Relaxed point defects in LiSi2Cu3O6 (C2/m)

Each is one defect in a periodic cell, named by the atoms that it adds and removes. Nearby atoms may have rearranged, and its site needn't be the most stable one. Unless it was free, the lattice is the bulk crystal's, which may come from another functional.

Li in place of one O atom (Cu24Li9O47Si16, charge +3), loosely relaxed in r2SCAN:
96
Lattice="-7.9489 0 -5.6297 1.6059 -8.2693 -5.6229 -1.6059 -8.2693 5.6229" pbc="T T T"
Li -6.148 -8.282 -9.933
Cu -7.132 -12.402 -8.426
Cu -7.132 -4.137 -8.425
Cu -4.222 -8.266 -8.21
O -7.309 -12.431 -6.566
O -4.666 -10.854 -6.572
O -7.064 -9.809 -6.563
O -2.288 -9.787 -6.59
O -0.217 -8.272 -6.628
O -2.285 -6.753 -6.592
O -7.062 -6.73 -6.566
O -4.663 -5.688 -6.573
O -7.309 -4.106 -6.564
O -4.976 -8.27 -6.507
Li -5.531 -4.215 -5.65
Li -5.534 -12.327 -5.642
Si -7.943 -11.036 -5.63
Si -3.164 -11.006 -5.624
Si -5.567 -9.639 -5.587
Si -0.796 -9.64 -5.628
Li -7.942 -8.27 -5.629
Si -5.567 -6.902 -5.588
Si -0.793 -6.903 -5.63
Si -7.941 -5.505 -5.632
Si -3.161 -5.535 -5.625
Li -3.174 -8.271 -5.524
O -6.439 -14.066 -4.653
O -3.766 -12.401 -4.673
O -6.438 -10.896 -4.677
O -1.657 -10.859 -4.675
O 0.737 -9.77 -4.662
O -1.38 -8.269 -4.669
O 0.747 -6.777 -4.667
O -1.652 -5.681 -4.675
O -6.436 -5.643 -4.679
O -3.764 -4.14 -4.674
O -4.055 -9.804 -4.647
O -6.198 -8.27 -4.601
O -4.053 -6.736 -4.649
O -6.444 -2.467 -4.65
Cu -6.311 -11.043 -2.858
Cu -8.684 -9.772 -2.861
Cu -8.677 -6.764 -2.865
Cu -6.307 -5.494 -2.861
Cu -3.928 -15.056 -2.842
Cu -6.339 -13.956 -2.798
Cu -1.555 -13.818 -2.809
Cu -3.931 -12.397 -2.816
Cu -1.595 -10.989 -2.814
Cu 0.707 -9.789 -2.77
Cu -3.969 -9.696 -2.8
Cu -1.58 -8.27 -2.816
Cu -3.967 -6.844 -2.801
Cu 0.716 -6.755 -2.774
Cu -1.591 -5.552 -2.815
Cu -3.931 -4.142 -2.817
Cu -1.558 -2.724 -2.808
Cu -6.343 -2.582 -2.796
Cu -3.93 -1.485 -2.84
Cu -6.425 -8.269 -2.727
O -1.479 -13.964 -0.95
O -4.125 -12.435 -0.964
O -6.225 -10.971 -1.013
O -1.496 -10.899 -0.955
O -8.617 -9.819 -0.983
O -1.768 -8.271 -0.968
O -8.61 -6.713 -0.989
O -6.22 -5.568 -1.015
O -1.494 -5.642 -0.957
O -4.123 -4.104 -0.965
O -3.892 -9.812 -0.948
O -3.89 -6.727 -0.949
O -1.483 -2.58 -0.949
O -6.717 -8.269 -0.707
Si -7.076 -9.857 -0.132
Si -7.074 -6.68 -0.134
Si -0.015 -13.781 0.006
Li -2.369 -12.421 0.006
Si -4.703 -11.076 -0.005
Si -2.371 -9.65 -0.012
Li -4.757 -8.269 0.041
Si -2.369 -6.891 -0.013
Si -4.701 -5.462 -0.007
Li -2.369 -4.119 0.006
Si -0.019 -2.757 0.008
O -5.678 -9.827 0.92
O -0.876 -9.812 0.941
O -2.999 -8.27 0.939
O -5.676 -6.712 0.917
O -0.874 -6.73 0.938
O -0.588 -12.433 0.977
O -3.252 -10.881 0.96
O -3.25 -5.659 0.958
O -0.587 -4.11 0.975
Cu -3.308 -8.273 2.752
Li -1.63 -8.259 4.54

Li in place of one O atom (Cu24Li9O47Si16, charge -1), loosely relaxed in r2SCAN:
96
Lattice="-7.9489 0 -5.6297 1.6059 -8.2693 -5.6229 -1.6059 -8.2693 5.6229" pbc="T T T"
Cu -7.142 -12.398 -8.43
Cu -7.124 -9.675 -8.433
Cu -4.623 -8.217 -8.44
Cu -7.125 -6.836 -8.43
O -7.346 -12.385 -6.576
O -4.679 -10.859 -6.58
O -7.073 -9.783 -6.58
O -4.952 -8.252 -6.579
O -7.078 -6.731 -6.584
O -4.673 -5.646 -6.572
O -7.353 -4.122 -6.585
O -2.281 -9.809 -6.524
O -0.164 -8.253 -6.506
O -2.28 -6.698 -6.443
Li -7.95 -16.513 -5.62
Si -7.95 -13.767 -5.617
Li -5.574 -12.377 -5.638
Si -7.949 -11.012 -5.62
Si -3.172 -11.025 -5.616
Si -5.562 -9.628 -5.637
Si -0.792 -9.634 -5.588
Li -3.165 -8.245 -5.646
Si -5.564 -6.872 -5.637
Si -0.796 -6.867 -5.571
Si -3.164 -5.498 -5.589
Li -5.566 -4.126 -5.643
O -6.436 -13.895 -4.67
O -3.824 -12.394 -4.652
O -6.449 -10.854 -4.678
O -4.062 -9.789 -4.681
O 0.723 -9.797 -4.651
O -6.191 -8.252 -4.694
O -4.079 -6.715 -4.662
O -6.453 -5.641 -4.7
O -3.806 -4.11 -4.657
O -6.448 -2.599 -4.682
O -1.669 -10.886 -4.631
O -1.398 -8.262 -4.609
O 0.725 -6.717 -4.642
O -1.655 -5.602 -4.592
Cu -3.901 -9.85 -2.852
Cu -6.582 -8.246 -2.889
Cu -4.023 -15.197 -2.828
Cu -1.682 -13.88 -2.784
Cu -6.291 -13.848 -2.814
Cu -3.992 -12.498 -2.796
Cu -8.752 -12.388 -2.809
Cu -6.368 -10.987 -2.826
Cu -1.564 -11.016 -2.785
Cu -1.591 -8.259 -2.781
Cu -3.907 -6.686 -2.835
Cu -6.399 -5.477 -2.849
Cu -1.573 -5.484 -2.763
Cu -3.993 -4.059 -2.791
Cu -6.345 -2.69 -2.819
Cu -1.628 -2.67 -2.793
Cu -3.988 -1.223 -2.78
Li -4.784 -8.281 -1.255
O -6.287 -10.867 -0.977
O -8.686 -9.791 -0.957
O -3.873 -9.825 -0.982
O -6.575 -8.254 -1.01
O -3.897 -6.729 -0.964
O -6.308 -5.618 -1.006
O -1.511 -13.914 -0.918
O -4.16 -12.394 -0.932
O -1.505 -10.867 -0.93
O -1.784 -8.257 -0.942
O -8.674 -6.714 -0.937
O -1.518 -5.647 -0.92
O -4.18 -4.135 -0.928
O -1.514 -2.594 -0.931
Li -2.39 -12.391 0.032
Si -4.792 -11.024 0.004
Si -7.183 -9.639 -0.015
Si -2.389 -9.637 0.015
Li -0.004 -8.255 -0.01
Si -2.395 -6.878 0.025
Si -7.131 -6.844 0.005
Si -4.852 -5.531 0.024
Si -0.007 -5.502 0.008
Li -2.413 -4.128 0.023
Si -0.011 -2.748 0.009
O -5.678 -9.796 0.908
O -7.781 -8.258 0.917
O -0.61 -12.381 0.974
O -3.291 -10.844 0.961
O -0.891 -9.78 0.961
O -3.009 -8.264 0.958
Li -4.909 -8.066 1.003
O -0.894 -6.733 0.965
O -3.304 -5.678 0.966
O -0.619 -4.127 0.964
Cu -0.855 -9.662 2.82
Cu -0.847 -6.832 2.833
Cu -3.296 -8.216 2.855

Li in place of one O atom (Cu24Li9O47Si16, charge -3), loosely relaxed in r2SCAN:
96
Lattice="-7.9489 0 -5.6297 1.6059 -8.2693 -5.6229 -1.6059 -8.2693 5.6229" pbc="T T T"
Li -6.159 -8.275 -10.285
Cu -4.667 -8.27 -8.576
Cu -6.994 -9.513 -8.409
Cu -6.994 -7.026 -8.412
O -7.312 -12.418 -6.577
O -0.218 -8.27 -6.617
O -7.311 -4.12 -6.576
O -4.66 -10.878 -6.538
O -7.037 -9.826 -6.533
O -2.277 -9.822 -6.54
O -4.901 -8.27 -6.468
O -7.035 -6.713 -6.533
O -2.278 -6.718 -6.542
O -4.659 -5.662 -6.539
Si -7.942 -13.781 -5.625
Li -5.543 -12.408 -5.609
Si -7.921 -11.029 -5.627
Si -3.165 -11.029 -5.601
Si -0.783 -9.661 -5.624
Si -5.543 -9.629 -5.596
Li -7.92 -8.27 -5.637
Li -3.168 -8.27 -5.623
Si -5.541 -6.91 -5.596
Si -0.784 -6.879 -5.626
Si -7.921 -5.511 -5.627
Si -3.164 -5.511 -5.601
Li -5.543 -4.131 -5.61
Si -7.943 -2.757 -5.623
O -6.444 -13.927 -4.664
O -3.767 -12.411 -4.653
O -1.65 -10.891 -4.667
O 0.705 -9.824 -4.704
O -1.376 -8.269 -4.671
O 0.707 -6.717 -4.708
O -1.648 -5.649 -4.666
O -3.766 -4.129 -4.651
O -6.445 -2.614 -4.662
O -6.43 -10.892 -4.647
O -4.041 -9.819 -4.64
O -6.194 -8.269 -4.638
O -4.04 -6.72 -4.639
O -6.43 -5.648 -4.648
Cu -8.636 -9.657 -2.854
Cu -8.636 -6.881 -2.855
Cu -4.055 -15.261 -2.79
Cu -6.363 -13.881 -2.79
Cu -1.566 -13.774 -2.825
Cu -8.726 -12.417 -2.814
Cu -3.97 -12.422 -2.799
Cu -6.356 -11.037 -2.785
Cu -1.539 -11.033 -2.814
Cu -3.985 -9.627 -2.792
Cu -6.344 -8.271 -2.781
Cu -1.498 -8.27 -2.808
Cu -3.983 -6.913 -2.791
Cu -6.353 -5.501 -2.785
Cu -1.537 -5.506 -2.813
Cu -8.725 -4.122 -2.815
Cu -3.97 -4.118 -2.797
Cu -1.568 -2.769 -2.824
Cu -6.365 -2.657 -2.789
Cu -4.054 -1.279 -2.788
O -1.49 -13.93 -0.971
O -1.483 -10.89 -0.962
O -1.75 -8.271 -0.961
O -1.483 -5.65 -0.961
O -1.491 -2.61 -0.97
O -4.155 -12.402 -0.942
O -6.268 -10.875 -0.922
O -8.646 -9.785 -0.921
O -3.869 -9.804 -0.939
O -6.529 -8.271 -0.913
O -8.643 -6.75 -0.924
O -3.868 -6.737 -0.938
O -6.267 -5.665 -0.921
O -4.155 -4.137 -0.94
Li -2.375 -12.401 -0.01
Si -4.766 -11.024 0.008
Si -2.366 -9.656 -0.011
Li -4.755 -8.271 0.007
Si -2.364 -6.885 -0.01
Si -4.765 -5.516 0.008
Li -2.374 -4.139 -0.01
Si -7.141 -9.614 0.056
Si -7.141 -6.926 0.054
O -3.251 -10.881 0.943
O -0.876 -9.817 0.917
O -2.99 -8.271 0.921
O -0.873 -6.724 0.917
O -3.25 -5.659 0.942
O -0.608 -12.406 0.951
O -5.626 -9.808 0.96
O -5.626 -6.732 0.958
O -0.607 -4.135 0.95
Cu -3.347 -8.27 2.744
Li -1.638 -8.266 4.381

Li in place of one O atom (Cu24Li9O47Si16, charge +2, atomic moments summing to 0.6 μB), loosely relaxed in r2SCAN:
96
Lattice="-7.9489 0 -5.6297 1.6059 -8.2693 -5.6229 -1.6059 -8.2693 5.6229" pbc="T T T"
Cu -7.138 -9.706 -8.429
Cu -4.712 -8.282 -8.408
Cu -7.14 -4.148 -8.421
Li -5.547 -12.457 -6.699
O -7.363 -12.431 -6.592
O -4.645 -10.88 -6.577
O -7.045 -9.832 -6.569
O -2.274 -9.789 -6.57
O -4.94 -8.287 -6.561
O -0.169 -8.271 -6.577
O -7.056 -6.754 -6.567
O -2.29 -6.748 -6.569
O -4.675 -5.685 -6.552
O -7.324 -4.144 -6.571
Si -3.138 -10.988 -5.615
Si -5.556 -9.646 -5.61
Si -0.766 -9.646 -5.617
Li -7.938 -8.285 -5.626
Li -3.163 -8.263 -5.622
Li 1.563 -8.299 -5.612
Si -5.557 -6.905 -5.6
Si -0.808 -6.904 -5.617
Si -7.936 -5.525 -5.617
Si -3.163 -5.535 -5.614
Li -5.554 -4.159 -5.61
Si -7.94 -2.765 -5.621
O -6.452 -13.995 -4.652
O -1.652 -10.884 -4.668
O -4.058 -9.829 -4.655
O 0.732 -9.807 -4.657
O -1.39 -8.285 -4.655
O 0.716 -6.753 -4.661
O -3.787 -4.146 -4.669
O -6.435 -2.616 -4.665
O -3.712 -12.436 -4.642
O -6.449 -10.881 -4.648
O -6.173 -8.29 -4.648
O -4.055 -6.759 -4.648
O -6.443 -5.686 -4.644
O -1.668 -5.676 -4.649
Li -5.528 -12.433 -4.422
Cu -3.991 -15.144 -2.911
Cu -6.383 -13.988 -2.769
Cu -1.611 -13.88 -2.794
Cu -3.793 -12.471 -2.75
Cu 0.678 -12.42 -2.843
Cu -1.574 -10.97 -2.804
Cu -6.429 -10.888 -2.772
Cu -3.964 -9.719 -2.799
Cu -6.345 -8.288 -2.791
Cu -1.578 -8.282 -2.804
Cu -3.945 -6.882 -2.795
Cu 0.786 -6.864 -2.796
Cu -6.262 -5.711 -2.776
Cu -1.582 -5.574 -2.798
Cu -3.961 -4.13 -2.835
Cu -1.576 -2.714 -2.804
Cu -6.3 -2.644 -2.827
Cu -3.946 -1.379 -2.81
O -1.773 -8.288 -0.952
O -8.706 -6.745 -0.978
O -4.14 -4.105 -0.986
O -1.522 -13.938 -0.939
O -4.151 -12.421 -0.94
O -6.275 -10.881 -0.937
O -1.499 -10.892 -0.942
O -8.652 -9.792 -0.943
O -3.884 -9.818 -0.947
O -6.536 -8.26 -0.916
O -3.901 -6.752 -0.915
O -1.505 -5.68 -0.94
O -1.487 -2.603 -0.95
O -6.208 -5.783 -0.771
Si -4.639 -5.429 -0.05
Si -0.054 -13.79 0.016
Li -2.399 -12.415 0.042
Si -4.764 -11.048 0.009
Si -0.012 -11.029 0.013
Si -7.153 -9.683 0.017
Si -2.383 -9.668 0.01
Li -4.739 -8.333 -0.037
Si -7.302 -6.96 -0.045
Si -2.356 -6.924 0.009
Li -2.333 -4.118 -0.013
O -0.594 -12.415 0.978
O -3.269 -10.884 0.965
O -5.653 -9.802 0.959
O -0.882 -9.807 0.966
O -7.766 -8.277 0.977
O -3 -8.279 0.961
O -0.876 -6.759 0.959
O -3.264 -5.68 0.968
O -0.611 -4.146 0.96
Cu -0.817 -9.691 2.827
Cu -3.238 -8.273 2.809
Cu -0.807 -6.869 2.799

Li in place of one O atom (Cu24Li9O47Si16, charge -2, atomic moments summing to 0.7 μB), loosely relaxed in r2SCAN:
96
Lattice="-7.9489 0 -5.6297 1.6059 -8.2693 -5.6229 -1.6059 -8.2693 5.6229" pbc="T T T"
Li -6.157 -8.272 -10.295
Cu -4.675 -8.269 -8.57
Cu -7.006 -9.534 -8.414
Cu -7.006 -7.004 -8.414
Cu -7.118 -4.155 -8.438
O -7.313 -12.419 -6.579
O -0.22 -8.271 -6.618
O -7.313 -4.121 -6.58
O -4.66 -10.879 -6.543
O -7.036 -9.819 -6.538
O -2.282 -9.815 -6.546
O -4.899 -8.27 -6.474
O -7.035 -6.719 -6.537
O -2.282 -6.725 -6.546
O -4.66 -5.661 -6.543
Si -7.943 -13.78 -5.624
Li -5.542 -12.407 -5.608
Si -7.92 -11.028 -5.627
Si -3.165 -11.031 -5.602
Si -0.785 -9.661 -5.624
Si -5.541 -9.631 -5.597
Li -7.92 -8.27 -5.633
Li -3.17 -8.27 -5.613
Si -5.54 -6.909 -5.597
Si -0.784 -6.879 -5.625
Si -7.92 -5.511 -5.628
Si -3.165 -5.509 -5.602
Li -5.543 -4.132 -5.608
Si -7.944 -2.76 -5.623
O -6.445 -13.927 -4.658
O -1.648 -10.892 -4.665
O 0.707 -9.821 -4.703
O -1.373 -8.27 -4.672
O 0.709 -6.72 -4.704
O -1.647 -5.649 -4.666
O -6.446 -2.613 -4.658
O -3.766 -12.413 -4.648
O -6.43 -10.892 -4.648
O -4.037 -9.819 -4.635
O -6.185 -8.27 -4.635
O -4.037 -6.722 -4.635
O -6.43 -5.648 -4.648
O -3.765 -4.127 -4.649
Cu -8.633 -9.714 -2.851
Cu -8.633 -6.826 -2.851
Cu -4.046 -15.222 -2.788
Cu -6.368 -13.892 -2.789
Cu -1.567 -13.802 -2.824
Cu -3.972 -12.42 -2.797
Cu -6.348 -11.026 -2.783
Cu -1.538 -11.009 -2.813
Cu -3.973 -9.669 -2.791
Cu -6.359 -8.271 -2.782
Cu -1.498 -8.27 -2.81
Cu -3.972 -6.871 -2.792
Cu -6.346 -5.513 -2.783
Cu -1.537 -5.531 -2.814
Cu -8.724 -4.116 -2.815
Cu -3.972 -4.12 -2.798
Cu -1.568 -2.739 -2.824
Cu -6.369 -2.647 -2.789
Cu -4.046 -1.318 -2.788
O -1.49 -13.931 -0.973
O -1.483 -10.887 -0.962
O -1.75 -8.27 -0.966
O -1.483 -5.653 -0.962
O -1.491 -2.609 -0.973
O -4.154 -12.403 -0.944
O -6.267 -10.871 -0.916
O -8.648 -9.781 -0.926
O -3.872 -9.8 -0.942
O -6.534 -8.27 -0.911
O -8.646 -6.758 -0.928
O -3.872 -6.74 -0.942
O -6.266 -5.67 -0.916
O -4.154 -4.137 -0.945
Li -2.374 -12.4 -0.012
Si -4.762 -11.025 0.01
Si -2.364 -9.651 -0.011
Li -4.753 -8.27 0.006
Si -2.364 -6.888 -0.011
Si -4.762 -5.514 0.01
Li -2.375 -4.14 -0.012
Si -7.143 -9.618 0.054
Si -7.143 -6.921 0.054
O -3.248 -10.878 0.945
O -0.872 -9.813 0.924
O -2.987 -8.27 0.929
O -0.872 -6.727 0.924
O -3.248 -5.661 0.945
O -0.608 -12.406 0.951
O -5.627 -9.801 0.966
O -5.626 -6.738 0.967
O -0.609 -4.135 0.952
Cu -3.371 -8.27 2.741
Li -1.643 -8.269 4.362

Li in place of one Si atom (Cu24Li9O48Si15, charge -3), relaxed in r2SCAN:
96
Lattice="-7.9489 0 -5.6297 1.6059 -8.2693 -5.6229 -1.6059 -8.2693 5.6229" pbc="T T T"
Cu -7.145 -9.651 -8.434
Cu -4.758 -8.263 -8.439
O -7.277 -12.222 -6.654
O -4.677 -10.864 -6.577
O -2.3 -9.828 -6.589
O -7.064 -9.699 -6.565
O -4.944 -8.252 -6.575
O -0.201 -8.311 -6.594
O -2.372 -6.786 -6.567
O -7.065 -6.725 -6.578
O -4.701 -5.646 -6.57
O -7.332 -4.132 -6.585
Li -5.676 -12.465 -5.627
Si -3.186 -11.038 -5.629
Si -5.578 -9.635 -5.629
Si -0.798 -9.647 -5.625
Li -3.182 -8.274 -5.633
Si -5.57 -6.878 -5.622
Si -0.755 -6.876 -5.631
Si -3.175 -5.527 -5.634
Li -5.561 -4.131 -5.629
O -3.776 -12.407 -4.673
O -1.673 -10.898 -4.68
O -6.431 -10.83 -4.669
O -4.056 -9.794 -4.679
O 0.708 -9.811 -4.673
O -1.485 -8.321 -4.696
O -6.169 -8.241 -4.655
O -4.085 -6.733 -4.666
O -1.716 -5.67 -4.672
O -6.456 -5.646 -4.669
O -3.793 -4.138 -4.669
O -6.446 -2.621 -4.676
O -6.262 -13.973 -4.61
O 0.588 -6.891 -4.605
Cu -3.976 -15.128 -2.817
Cu -6.328 -13.871 -2.819
Cu -1.624 -13.87 -2.813
Cu -3.976 -12.422 -2.816
Cu -8.746 -12.346 -2.822
Cu 0.794 -12.346 -2.81
Cu -6.365 -10.982 -2.819
Cu -1.586 -10.982 -2.813
Cu -3.976 -9.7 -2.817
Cu -6.346 -8.275 -2.794
Cu -1.606 -8.275 -2.839
Cu -8.706 -6.856 -2.817
Cu 0.754 -6.857 -2.816
Cu -3.976 -6.845 -2.817
Cu -6.373 -5.551 -2.805
Cu -1.579 -5.551 -2.827
Cu -3.976 -4.14 -2.816
Cu -6.386 -2.713 -2.812
Cu -1.566 -2.713 -2.82
Cu -3.976 -1.443 -2.817
O -1.69 -13.972 -1.022
O -4.175 -12.408 -0.96
O -6.278 -10.898 -0.951
O -1.521 -10.83 -0.963
O -8.661 -9.811 -0.961
O -3.896 -9.794 -0.955
O -1.784 -8.242 -0.978
O -8.541 -6.893 -1.028
O -3.868 -6.733 -0.968
O -6.237 -5.671 -0.959
O -1.496 -5.646 -0.962
O -4.159 -4.139 -0.963
O -1.505 -2.62 -0.956
O -6.467 -8.321 -0.937
Li -0.001 -16.424 0
Li -0.007 -13.791 0
Li -2.28 -12.465 -0.004
Si -0.002 -11.06 -0.001
Si -4.765 -11.038 -0.003
Si -7.155 -9.647 -0.008
Si -2.375 -9.635 -0.004
Li -4.771 -8.274 0
Li -0.002 -8.256 -0.001
Si -7.199 -6.876 -0.002
Si -2.384 -6.879 -0.01
Si -4.777 -5.527 0.002
Si -0.001 -5.499 -0.002
Li -2.391 -4.13 -0.004
Si -0.001 -2.746 -0.002
O -3.274 -10.865 0.945
O -0.889 -9.699 0.932
O -3.008 -8.252 0.943
O -5.581 -6.786 0.934
O -0.888 -6.723 0.944
O -3.251 -5.646 0.938
O -0.675 -12.222 1.022
O -5.652 -9.828 0.955
O -7.752 -8.312 0.961
O -0.62 -4.131 0.952
Cu -0.807 -9.651 2.801
Cu -3.194 -8.264 2.807

Li in place of one Si atom (Cu24Li9O48Si15, charge -2, atomic moments summing to 1.1 μB), loosely relaxed in r2SCAN:
96
Lattice="-7.9489 0 -5.6297 1.6059 -8.2693 -5.6229 -1.6059 -8.2693 5.6229" pbc="T T T"
Cu -7.146 -9.659 -8.434
Cu -4.761 -8.276 -8.44
O -7.286 -12.226 -6.657
O -4.678 -10.865 -6.578
O -2.3 -9.826 -6.59
O -7.065 -9.702 -6.568
O -4.946 -8.251 -6.578
O -0.2 -8.309 -6.594
O -2.37 -6.781 -6.573
O -7.065 -6.724 -6.581
O -4.7 -5.648 -6.576
O -7.332 -4.13 -6.587
Li -5.675 -12.464 -5.631
Si -3.186 -11.035 -5.63
Si -5.577 -9.636 -5.629
Si -0.799 -9.648 -5.625
Li -3.184 -8.275 -5.635
Si -5.572 -6.881 -5.622
Si -0.76 -6.884 -5.627
Si -3.176 -5.524 -5.631
Li -5.562 -4.129 -5.629
O -3.776 -12.41 -4.669
O -1.674 -10.897 -4.678
O -6.43 -10.833 -4.67
O -4.058 -9.795 -4.678
O 0.707 -9.809 -4.672
O -1.484 -8.318 -4.695
O -6.169 -8.243 -4.655
O -4.085 -6.731 -4.668
O -1.714 -5.671 -4.673
O -6.455 -5.646 -4.667
O -3.791 -4.137 -4.67
O -6.447 -2.618 -4.675
O -6.266 -13.979 -4.609
O 0.588 -6.883 -4.605
Cu -3.976 -15.11 -2.817
Cu -6.316 -13.885 -2.823
Cu -1.636 -13.885 -2.809
Cu -3.976 -12.412 -2.817
Cu -8.747 -12.334 -2.823
Cu 0.795 -12.334 -2.81
Cu -6.365 -10.971 -2.819
Cu -1.586 -10.971 -2.812
Cu -3.976 -9.697 -2.817
Cu -6.342 -8.276 -2.795
Cu -1.611 -8.276 -2.838
Cu -8.703 -6.859 -2.816
Cu 0.751 -6.859 -2.817
Cu -3.976 -6.842 -2.817
Cu -6.369 -5.559 -2.804
Cu -1.583 -5.558 -2.826
Cu -3.976 -4.139 -2.816
Cu -6.383 -2.71 -2.812
Cu -1.569 -2.71 -2.819
Cu -3.976 -1.451 -2.817
O -1.686 -13.979 -1.023
O -4.176 -12.41 -0.965
O -6.277 -10.896 -0.953
O -1.521 -10.833 -0.962
O -8.66 -9.809 -0.963
O -3.895 -9.795 -0.956
O -1.783 -8.243 -0.977
O -8.541 -6.884 -1.029
O -3.868 -6.731 -0.966
O -6.239 -5.672 -0.958
O -1.496 -5.647 -0.963
O -4.161 -4.138 -0.963
O -1.504 -2.618 -0.956
O -6.468 -8.319 -0.938
Li -0.002 -16.425 -0.001
Li -0.004 -13.786 0
Li -2.279 -12.464 0
Si -0.001 -11.055 -0.001
Si -4.765 -11.035 -0.003
Si -7.155 -9.648 -0.008
Si -2.377 -9.636 -0.003
Li -4.769 -8.275 0.001
Li -0.002 -8.256 -0.001
Si -7.194 -6.885 -0.006
Si -2.383 -6.882 -0.011
Si -4.775 -5.525 -0.002
Si 0 -5.498 -0.001
Li -2.391 -4.129 -0.004
Si -0.001 -2.744 -0.002
O -3.274 -10.866 0.947
O -0.888 -9.703 0.934
O -3.007 -8.252 0.947
O -5.582 -6.781 0.939
O -0.888 -6.722 0.947
O -3.252 -5.648 0.945
O -0.667 -12.226 1.025
O -5.653 -9.827 0.955
O -7.753 -8.309 0.962
O -0.619 -4.13 0.954
Cu -0.806 -9.658 2.8
Cu -3.191 -8.276 2.808

Cu in place of one O atom (Cu25Li8O47Si16, charge +1), loosely relaxed in r2SCAN:
96
Lattice="-7.9489 0 -5.6297 1.6059 -8.2693 -5.6229 -1.6059 -8.2693 5.6229" pbc="T T T"
Cu -7.138 -12.399 -8.425
Cu -4.757 -8.255 -8.435
Cu -7.148 -6.836 -8.429
Cu -7.146 -4.127 -8.426
O -7.331 -12.404 -6.572
O -4.679 -10.884 -6.577
O -7.064 -9.796 -6.583
O -2.291 -9.787 -6.574
O -4.942 -8.259 -6.581
O -0.187 -8.253 -6.567
O -7.056 -6.726 -6.571
O -4.684 -5.639 -6.559
O -7.334 -4.128 -6.572
O -2.303 -6.708 -6.518
Li -5.561 -12.406 -5.59
Si -7.945 -11.02 -5.623
Si -3.17 -11.011 -5.631
Si -5.563 -9.641 -5.635
Si -0.792 -9.635 -5.615
Li -7.939 -8.266 -5.647
Li -3.174 -8.251 -5.623
Li 1.565 -8.267 -5.63
Si -5.562 -6.879 -5.618
Si -0.799 -6.871 -5.602
Si -7.932 -5.503 -5.61
Si -3.175 -5.489 -5.6
Li -5.567 -4.132 -5.608
O -6.449 -13.942 -4.651
O -6.446 -10.866 -4.669
O -1.674 -10.868 -4.666
O -4.057 -9.796 -4.689
O 0.712 -9.794 -4.665
O -6.179 -8.266 -4.684
O -1.405 -8.258 -4.652
O -4.063 -6.719 -4.665
O 0.711 -6.728 -4.658
O -3.796 -4.099 -4.655
O -6.451 -2.61 -4.669
O -3.777 -12.41 -4.648
O -6.447 -5.662 -4.64
O -1.669 -5.627 -4.637
Cu -3.9 -9.798 -2.859
Cu -6.549 -8.267 -2.876
Cu -4.136 -14.922 -2.76
Cu -6.393 -13.805 -2.794
Cu -1.607 -13.822 -2.8
Cu -3.973 -12.405 -2.797
Cu -6.369 -10.972 -2.814
Cu -1.56 -10.989 -2.808
Cu 0.801 -9.685 -2.809
Cu -1.581 -8.26 -2.804
Cu -3.906 -6.718 -2.837
Cu -6.36 -5.571 -2.756
Cu -1.555 -5.525 -2.793
Cu -3.985 -4.092 -2.807
Cu -6.371 -2.712 -2.81
Cu -1.597 -2.692 -2.807
Cu -3.998 -1.4 -2.804
Li -4.792 -8.28 -1.175
O -6.281 -10.858 -0.954
O -8.692 -9.807 -0.963
O -3.867 -9.824 -0.993
O -6.623 -8.272 -0.995
O -1.779 -8.262 -0.951
O -8.697 -6.725 -0.956
O -3.859 -6.702 -0.968
O -4.164 -4.117 -0.958
O -1.518 -13.916 -0.939
O -4.167 -12.388 -0.943
O -1.497 -10.873 -0.946
O -1.482 -5.653 -0.941
O -1.513 -2.599 -0.948
O -6.244 -5.732 -0.842
Si -0.02 -13.768 0.012
Li -2.391 -12.39 0.017
Si -4.777 -11.015 -0.003
Si -7.209 -9.668 -0.012
Si -2.383 -9.646 -0.003
Si -7.243 -6.916 0.01
Si -2.347 -6.873 0.003
Si -4.722 -5.47 0.019
Li -2.37 -4.109 -0.003
Si -0.015 -2.757 0.009
O -5.675 -9.754 0.936
O -7.838 -8.294 0.941
O -3.223 -5.63 0.948
O -0.611 -12.391 0.974
O -3.29 -10.839 0.955
O -0.893 -9.783 0.955
O -3.018 -8.244 0.955
O -0.872 -6.745 0.961
O -0.614 -4.131 0.973
Cu -5.093 -7.714 1.074
Cu -0.839 -9.702 2.812
Cu -3.188 -8.247 2.832
Cu -0.826 -6.825 2.818
